Relaxed structures: amorphous Fe74P18B8

A learned potential made each cell by melting and quenching, and DFT then relaxed it at 0 K.

A cell of the glass, with its volume free (8 B, 74 Fe and 18 P atoms), relaxed in r2SCAN:
100
Lattice="10.4088 0 0 0 10.4088 0 0 0 10.4088" pbc="T T T"
Fe 5.33 4.348 0.009
P 0.635 8.579 0.147
B 8.306 6.142 0.203
P 6.959 0.437 0.311
Fe 4.585 1.017 0.314
Fe 8.524 2.125 0.715
Fe 7.637 8.08 0.745
Fe 5.373 8.986 0.658
Fe 2.798 9.236 0.71
P 0.182 1.045 0.837
B 3.76 7.444 0.88
Fe 9.399 4.51 1.014
Fe 9.958 6.952 1.14
P 7.152 3.985 1.19
Fe 3.54 5.441 1.206
P 1.132 5.304 1.37
Fe 5.669 6.572 1.355
Fe 3.282 3.028 1.494
Fe 0.748 3.061 1.82
Fe 2.176 0.819 2.129
Fe 6.282 1.944 2.053
Fe 0.15 9.484 2.085
Fe 8.074 10.231 2.128
P 4.4 0.081 2.291
Fe 7.84 5.884 2.491
Fe 2.102 6.934 2.509
P 8.934 8.012 2.735
Fe 5.413 4.349 2.763
Fe 4.327 8.202 2.841
Fe 6.77 8.293 3.045
Fe 9.969 1.348 3.065
Fe 8.45 3.365 3.065
P 2.113 9.062 3.091
Fe 0.011 5.343 3.406
Fe 4.269 2.079 3.533
Fe 2.428 4.221 3.489
B 6.008 6.491 3.469
Fe 6.038 0.003 3.872
P 7.848 1.325 3.931
B 0.048 3.327 3.872
Fe 4.012 6.039 3.965
Fe 1.682 1.993 4.149
Fe 0.329 7.726 4.101
Fe 8.947 9.686 4.367
B 1.759 6.003 4.496
Fe 3.466 10.221 4.505
Fe 0.891 10.21 4.609
Fe 8.256 6.85 4.673
Fe 6.639 5.016 4.839
P 4.52 4.067 4.944
Fe 6.265 2.547 5.01
Fe 8.976 4.533 5.133
Fe 5.101 7.87 5.129
Fe 2.633 7.86 5.167
P 7.035 8.845 5.333
Fe 9.506 2.119 5.451
Fe 1.061 3.973 5.63
Fe 3.297 2.426 5.798
Fe 5.034 0.557 5.998
Fe 7.677 0.418 6.147
Fe 0.22 6.278 6.145
Fe 3.046 5.376 6.178
P 0.758 8.618 6.24
Fe 8.918 8.208 6.506
Fe 2.199 0.507 6.687
Fe 10.014 0.082 6.779
Fe 5.576 5.719 6.823
Fe 7.436 3.568 7.03
B 4.142 7.179 6.961
Fe 8.064 5.914 7.129
Fe 4.896 3.423 7.307
Fe 4.047 9.21 7.25
P 6.325 1.606 7.439
P 0.457 1.999 7.376
Fe 6.326 7.997 7.356
Fe 9.84 4.068 7.495
Fe 2.217 7.4 7.638
Fe 2.312 3.125 7.881
P 1.519 5.261 7.946
P 8.39 9.633 8.148
Fe 4.071 1.158 8.194
Fe 8.592 1.676 8.306
Fe 0.215 8.59 8.41
B 6.197 4.644 8.451
Fe 3.884 5.353 8.679
P 2.337 9.511 8.794
Fe 6.173 10.055 8.775
Fe 8.497 7.497 8.986
Fe 4.31 7.725 9.223
Fe 8.077 4.318 9.371
Fe 10.145 5.753 9.358
Fe 6.383 6.475 9.385
B 4.194 9.83 9.439
Fe 6.478 2.454 9.518
Fe 10.343 2.807 9.616
P 3.85 2.968 9.567
Fe 2.144 1.405 10.033
Fe 1.851 4.154 10.048
Fe 1.993 6.828 10.065
Fe 9.17 9.976 10.228

A cell of the glass, with its volume free (8 B, 74 Fe and 18 P atoms), relaxed in r2SCAN:
100
Lattice="10.4156 0 0 0 10.4156 0 0 0 10.4156" pbc="T T T"
Fe 0.978 0.099 0.077
P 5.644 9.516 0.392
P 9.237 0.333 0.628
Fe 3.585 10.347 0.628
Fe 8.381 4.444 0.853
Fe 2.45 5.892 0.915
Fe 7.675 1.893 0.987
Fe 6.78 7.614 1.023
B 1.97 1.51 1.076
Fe 9.537 8.63 1.131
Fe 10.186 2.227 1.171
Fe 3.723 2.438 1.374
P 8.916 6.515 1.525
Fe 0.264 4.53 1.642
P 4.835 6.397 1.629
Fe 2.028 8.835 1.634
Fe 7.435 9.819 1.75
Fe 6.001 3.455 1.815
B 2.396 3.945 1.781
Fe 5.604 0.854 1.976
Fe 0.687 6.884 2.235
Fe 0.697 0.444 2.544
Fe 7.014 5.64 2.654
Fe 4.673 9.01 2.716
Fe 4.149 4.624 2.846
Fe 3.013 0.653 2.853
Fe 8.478 3.41 3.027
Fe 8.733 0.732 3.148
Fe 2.987 7.145 3.079
B 6.909 2.089 3.173
B 2.877 2.926 3.197
P 0.184 2.778 3.276
Fe 7.771 8.128 3.414
Fe 10.273 8.661 3.544
Fe 4.717 2.118 3.725
Fe 1.607 4.578 3.66
Fe 9.46 5.798 3.736
Fe 5.259 6.696 4.045
Fe 6.543 0.319 4.192
Fe 6.216 4.014 4.264
Fe 2.135 9.236 4.271
Fe 1.755 1.844 4.618
P 0.191 0.171 4.736
B 8.2 4.552 4.694
P 3.24 5.624 4.732
P 5.956 8.71 4.789
Fe 1.052 6.717 4.938
Fe 4.232 0.111 5.139
Fe 8.054 2.2 5.128
Fe 3.448 3.422 5.233
P 9.206 7.534 5.224
Fe 7.28 6.361 5.345
Fe 8.53 9.815 5.329
Fe 10.276 3.786 5.387
Fe 3.432 7.427 5.875
Fe 5.559 2.433 5.975
Fe 5.024 5.169 6.147
B 1.636 2.93 6.347
Fe 0.443 8.755 6.3
Fe 7.349 4.136 6.508
Fe 10.399 1.258 6.633
Fe 1.943 5.063 6.559
P 2.66 9.33 6.616
Fe 5.616 7.756 6.721
Fe 6.385 10.263 6.748
Fe 2.76 1.183 6.851
Fe 9.353 5.718 6.856
P 9.027 2.899 7.179
Fe 8.169 8.21 7.339
P 8.515 0.205 7.468
Fe 3.255 3.46 7.809
P 6.81 6.026 7.778
P 4.815 1.643 7.874
Fe 2.043 7.269 7.876
Fe 0.585 3.614 8.076
B 3.998 8.14 8.054
Fe 5.616 3.926 8.218
P 10.238 7.352 8.197
Fe 7.132 1.908 8.293
Fe 4.336 6.07 8.316
P 1.146 0.968 8.449
Fe 4.85 9.972 8.688
Fe 8.359 4.365 8.797
Fe 9.913 9.493 8.842
P 2.272 5.218 8.991
Fe 6.088 7.94 9.019
Fe 2.468 9.429 8.972
Fe 9.539 1.74 9.169
Fe 3.074 1.639 9.463
Fe 8.426 6.962 9.581
Fe 7.585 9.894 9.563
Fe 0.1 5.579 9.776
Fe 5.435 1.597 10.123
P 6.698 3.46 10.082
B 9.938 3.611 10.119
Fe 6.21 5.665 10.141
Fe 0.971 7.808 10.143
Fe 1.648 3.368 10.342
Fe 4.108 4.333 10.34
Fe 3.885 7.846 10.356

A cell of the glass, with its volume free (8 B, 74 Fe and 18 P atoms), relaxed in r2SCAN:
100
Lattice="10.4036 0 0 0 10.4036 0 0 0 10.4036" pbc="T T T"
B 1.82 2.057 0.147
Fe 7.44 4.65 0.118
Fe 5.084 5.098 0.188
Fe 6.68 7.095 0.152
Fe 1.918 10.396 0.492
Fe 9.852 4.361 0.619
Fe 4.461 8.34 0.861
Fe 5.771 2.903 1.139
Fe 0.635 6.488 1.073
Fe 3.164 6.051 1.246
Fe 0.185 2.132 1.393
Fe 1.782 4.046 1.43
Fe 9.209 0.086 1.496
P 8.604 5.896 1.523
Fe 8.749 8.047 1.46
P 0.591 8.794 1.504
Fe 6.346 9.795 1.594
Fe 2.933 1.902 1.888
P 3.756 10.207 1.981
P 7.25 1.53 2.11
Fe 8.114 3.764 2.305
Fe 6.147 5.28 2.44
P 6.285 7.58 2.429
Fe 2.527 8.304 2.546
Fe 4.071 3.998 2.638
Fe 0.902 0.184 2.94
Fe 5.044 1.329 2.98
B 1.294 2.24 3.118
Fe 0.126 4.061 3.193
Fe 4.307 6.748 3.175
Fe 9.023 1.841 3.441
Fe 1.986 5.846 3.562
Fe 10.349 8.074 3.564
Fe 7.682 8.801 3.616
Fe 8.173 6.428 3.676
Fe 4.922 9.164 3.743
Fe 6.392 3.083 3.957
P 9.454 10.135 4.132
Fe 7.018 0.576 4.192
Fe 2.863 0.855 4.285
Fe 2.344 3.481 4.375
P 10.125 5.917 4.525
P 2.295 8.985 4.631
Fe 8.722 4.067 4.813
P 6.74 5.149 4.845
B 5.055 0.508 4.945
Fe 4.475 4.91 4.877
Fe 0.443 1.86 4.962
Fe 6.187 7.303 5.109
B 7.818 2.279 5.251
Fe 4.446 2.493 5.316
Fe 3.581 7.328 5.326
Fe 0.937 7.363 5.691
Fe 8.674 8.456 5.73
Fe 0.672 9.872 5.815
Fe 8.747 0.671 5.971
Fe 0.415 4.082 6.015
P 2.428 5.502 5.963
Fe 6.245 9.473 6.01
P 2.413 1.708 6.389
B 9.137 2.782 6.406
Fe 3.677 10.09 6.374
Fe 6.302 1.399 6.526
Fe 8.754 6.016 6.56
Fe 7.119 3.731 6.697
Fe 5.595 5.711 6.921
P 4.889 7.998 7.087
Fe 2.62 3.716 7.3
Fe 0.365 1.91 7.354
Fe 2.521 7.495 7.644
Fe 9.994 7.9 7.625
Fe 0.738 5.697 7.671
P 9.841 10.247 7.739
Fe 7.123 7.621 7.82
Fe 4.489 2.119 7.9
Fe 7.72 9.899 8.004
Fe 8.306 1.793 8.119
Fe 1.482 9.555 8.21
Fe 9.257 4.057 8.34
P 7.298 5.402 8.444
P 4.333 4.597 8.468
B 6.223 1.014 8.587
Fe 2.446 1.289 8.721
Fe 6.295 3.154 9.025
Fe 4.509 6.993 9.135
Fe 1.06 3.441 9.232
B 0.801 7.072 9.192
Fe 5.694 9.331 9.168
P 3.469 9.563 9.226
Fe 2.431 5.552 9.468
Fe 9.038 6.512 9.499
B 0.364 5.361 9.631
Fe 10.371 1.024 9.677
Fe 10.126 8.891 9.862
P 7.798 9.057 10.103
P 8.682 2.654 10.209
Fe 3.553 3.208 10.157
Fe 4.674 0.919 10.276
Fe 7.33 0.889 10.312
Fe 2.237 7.981 10.29

A cell of the glass, with its volume free (8 B, 74 Fe and 18 P atoms), relaxed in r2SCAN:
100
Lattice="10.4061 0 0 0 10.4061 0 0 0 10.4061" pbc="T T T"
Fe 4.82 0.647 0.174
Fe 7.581 2.972 0.328
Fe 9.81 6.123 0.422
P 8.58 8.646 0.481
Fe 0.65 2.367 0.588
P 1.793 8.973 0.619
B 8.08 5.012 0.717
Fe 4.258 4.568 0.951
Fe 7.122 6.965 0.96
Fe 7.049 0.266 1.289
Fe 2.59 0.668 1.254
Fe 10.282 10.028 1.288
Fe 1.588 4.93 1.381
P 9.07 1.623 1.471
Fe 2.973 6.979 1.581
Fe 5.043 8.659 1.697
Fe 4.992 2.475 1.97
P 2.655 3.007 2.02
P 5.173 6.3 2.017
Fe 6.573 4.564 2.1
Fe 0.524 7.558 2.059
Fe 9.427 3.818 2.161
P 4.553 0.309 2.511
Fe 8.713 6.09 2.651
B 0.22 5.504 2.772
Fe 8.72 8.449 2.805
Fe 0.648 1.19 2.934
Fe 7.308 2.266 2.98
Fe 2.223 9.131 3.006
Fe 8.753 0.327 3.3
Fe 3.834 4.582 3.412
Fe 6.559 7.59 3.375
B 0.107 9.57 3.375
Fe 1.146 3.682 3.584
Fe 6.481 9.956 3.644
Fe 2.931 1.578 3.756
B 5.769 3.547 3.809
Fe 1.892 6.242 3.827
Fe 4.104 7.337 3.753
Fe 7.837 4.416 4.172
Fe 5.308 1.579 4.281
Fe 5.821 5.549 4.537
Fe 0.064 7.878 4.621
Fe 4.222 9.579 4.58
Fe 9.142 2.426 4.729
B 7.507 0.938 4.867
Fe 10.086 5.187 4.885
Fe 8.192 6.717 5.038
P 0.786 1.869 5.099
Fe 1.854 10.237 5.123
P 2.501 8.034 5.314
Fe 9.879 10.37 5.349
P 2.347 4.583 5.45
Fe 7.883 9.156 5.403
Fe 6.777 2.838 5.573
Fe 5.838 7.946 5.672
Fe 4.555 3.702 5.759
P 3.824 1.053 5.903
Fe 3.993 6.238 5.931
Fe 2.346 2.537 6.287
Fe 5.931 0.362 6.359
Fe 1.292 6.397 6.456
Fe 8.594 3.838 6.648
Fe 6.698 5.51 6.809
Fe 8.09 1.183 6.915
B 7.503 7.418 6.911
B 8.781 5.921 7.01
Fe 9.487 7.885 6.985
Fe 1.154 8.898 7.017
Fe 0.461 4.221 7.113
Fe 3.567 9.308 7.123
Fe 10.396 1.75 7.317
P 9.722 10.061 7.696
Fe 2.853 4.507 7.767
Fe 6.287 3.288 7.946
Fe 7.51 9.292 7.886
P 4.869 5.375 8.02
Fe 3.049 7.082 8.032
Fe 5.62 7.591 8.035
Fe 4.224 1.791 8.125
P 1.791 2.48 8.388
P 10.37 6.337 8.415
P 5.283 9.928 8.449
P 8.597 2.581 8.647
B 2.008 8.8 8.807
Fe 8.724 4.747 9.019
Fe 8.011 7.04 9.01
Fe 6.695 1.155 9.06
Fe 1.338 0.393 9.409
Fe 10.267 8.602 9.384
Fe 0.798 4.39 9.525
Fe 9.051 0.614 9.69
P 2.928 5.283 9.834
Fe 3.717 9.027 9.809
Fe 6.314 5.083 9.869
Fe 1.582 7.017 9.971
P 5.301 2.9 10.068
Fe 4.708 6.845 10.145
Fe 6.406 8.939 10.12
Fe 2.993 2.759 10.222
